Relaxed surfaces of YZr3N4 (Pm-3m)

Miller indices refer to the conventional cell with roughly a = 4.7 Å. A slab's termination, or an adsorbate's site, needn't be the most stable one. Unless it was free, the lattice is the bulk crystal's, which may come from another functional.

A (100) slab with O added as an adsorbate (16 N, 1 O, 4 Y and 12 Zr atoms), relaxed in RPBE with the first 16 atoms held:
33
Lattice="4.6876 4.6876 0 -4.6876 4.6876 0 0 0 22.3314" pbc="T T F"
N 0 0 6.314
N 0 4.688 6.314
N -2.344 2.344 6.412
N 2.344 2.344 6.412
Zr 0 2.344 6.535
Zr -2.344 4.688 6.535
Zr 2.344 4.688 6.535
Zr 0 7.031 6.535
Y 0 0 8.744
Zr -2.344 2.344 8.744
N 0 2.344 8.744
Zr 2.344 2.344 8.744
N -2.344 4.688 8.744
Y 0 4.688 8.744
N 2.344 4.688 8.744
N 0 7.031 8.744
N -2.344 2.344 11.136
Zr 0.053 2.344 11.068
N 2.344 2.344 11.106
Zr 2.344 4.635 11.068
Zr -2.344 4.74 11.068
Zr -0.053 7.031 11.068
N 0 0 11.183
N 0 4.688 11.183
Zr -2.344 2.344 13.209
N -0.066 2.344 13.304
N -2.344 4.622 13.304
N 2.344 4.753 13.304
N 0.066 7.031 13.304
Y 0 0 13.57
Y 0 4.688 13.57
Zr 2.344 2.344 13.683
O 2.344 2.344 15.498

A (100) slab with O added as an adsorbate (16 N, 1 O, 4 Y and 12 Zr atoms), relaxed in RPBE with the first 16 atoms held:
33
Lattice="4.6876 4.6876 0 -4.6876 4.6876 0 0 0 22.3314" pbc="T T F"
N 0 0 6.314
N 0 4.688 6.314
N -2.344 2.344 6.412
N 2.344 2.344 6.412
Zr 0 2.344 6.535
Zr -2.344 4.688 6.535
Zr 2.344 4.688 6.535
Zr 0 7.031 6.535
Y 0 0 8.744
Zr -2.344 2.344 8.744
N 0 2.344 8.744
Zr 2.344 2.344 8.744
N -2.344 4.688 8.744
Y 0 4.688 8.744
N 2.344 4.688 8.744
N 0 7.031 8.744
Zr 0.049 2.318 11.065
N -2.328 2.359 11.109
Zr -2.37 4.736 11.065
Zr 2.365 4.65 11.072
Zr -0.037 7.053 11.072
N 0.001 0.001 11.177
N 2.338 2.338 11.172
N -0.013 4.675 11.172
Zr -2.331 2.356 13.189
N 2.305 4.855 13.202
N 0.167 6.993 13.202
N -0.006 2.313 13.396
N -2.374 4.682 13.396
Y 0.014 4.702 13.517
Zr 2.312 2.312 13.563
Y 4.557 4.557 13.761
O 3.085 3.085 15.116

A (100) slab (16 N, 4 Y and 12 Zr atoms), relaxed in RPBE with the first 16 atoms held:
32
Lattice="4.6876 4.6876 0 -4.6876 4.6876 0 0 0 22.3314" pbc="T T F"
N 0 0 6.314
N 0 4.688 6.314
N -2.344 2.344 6.412
N 2.344 2.344 6.412
Zr 0 2.344 6.535
Zr -2.344 4.688 6.535
Zr 2.344 4.688 6.535
Zr 0 7.031 6.535
Y 0 0 8.744
Zr -2.344 2.344 8.744
N 0 2.344 8.744
Zr 2.344 2.344 8.744
N -2.344 4.688 8.744
Y 0 4.688 8.744
N 2.344 4.688 8.744
N 0 7.031 8.744
N -2.344 2.344 11.089
Zr 0 2.344 11.057
N 2.344 2.344 11.089
Zr -2.344 4.688 11.057
Zr 2.344 4.688 11.057
Zr 0 7.031 11.057
N 0 0 11.179
N 0 4.688 11.179
Zr -2.344 2.344 13.222
Zr 2.344 2.344 13.222
N 0 2.344 13.367
N -2.344 4.688 13.367
N 2.344 4.687 13.367
N 0 7.031 13.367
Y 0 0 13.512
Y 0 4.688 13.512

A (100) slab with CO added as an adsorbate (1 C, 16 N, 1 O, 4 Y and 12 Zr atoms), relaxed in RPBE with the first 16 atoms held:
34
Lattice="4.6876 4.6876 0 -4.6876 4.6876 0 0 0 22.3314" pbc="T T F"
N 0 0 6.314
N 0 4.688 6.314
N -2.344 2.344 6.412
N 2.344 2.344 6.412
Zr 0 2.344 6.535
Zr -2.344 4.688 6.535
Zr 2.344 4.688 6.535
Zr 0 7.031 6.535
Y 0 0 8.744
Zr -2.344 2.344 8.744
N 0 2.344 8.744
Zr 2.344 2.344 8.744
N -2.344 4.688 8.744
Y 0 4.688 8.744
N 2.344 4.688 8.744
N 0 7.031 8.744
N 2.344 2.344 11.042
N -2.344 2.344 11.095
Zr 0.05 2.344 11.097
Zr 2.343 4.638 11.098
Zr -2.344 4.736 11.097
Zr -0.049 7.031 11.097
N 0 0 11.191
N 0 4.688 11.19
Zr -2.343 2.344 13.204
N -0.069 2.343 13.336
N -2.345 4.619 13.335
N 2.343 4.757 13.338
N 0.069 7.031 13.337
Zr 2.343 2.343 13.356
Y 0 -0.001 13.568
Y 0 4.687 13.568
C 2.327 2.349 15.618
O 2.311 2.354 16.794

A (100) slab with CO added as an adsorbate (1 C, 16 N, 1 O, 4 Y and 12 Zr atoms), relaxed in RPBE with the first 16 atoms held:
34
Lattice="4.6876 4.6876 0 -4.6876 4.6876 0 0 0 22.3314" pbc="T T F"
N 0 0 6.314
N 0 4.688 6.314
N -2.344 2.344 6.412
N 2.344 2.344 6.412
Zr 0 2.344 6.535
Zr -2.344 4.688 6.535
Zr 2.344 4.688 6.535
Zr 0 7.031 6.535
Y 0 0 8.744
Zr -2.344 2.344 8.744
N 0 2.344 8.744
Zr 2.344 2.344 8.744
N -2.344 4.688 8.744
Y 0 4.688 8.744
N 2.344 4.688 8.744
N 0 7.031 8.744
N -2.341 2.346 11.097
Zr 0.043 2.334 11.092
N 2.343 2.344 11.061
Zr 2.353 4.648 11.104
Zr -2.353 4.73 11.093
Zr -0.04 7.04 11.104
N 0.008 0.007 11.183
N 0 4.686 11.186
Zr -2.335 2.351 13.212
N 2.337 4.778 13.297
N 0.091 7.023 13.296
N -0.046 2.339 13.353
N -2.348 4.639 13.35
Zr -2.324 7.049 13.356
Y 0.001 4.688 13.563
Y -0.019 9.354 13.669
C -1.636 7.723 15.376
O -0.97 8.384 16.122
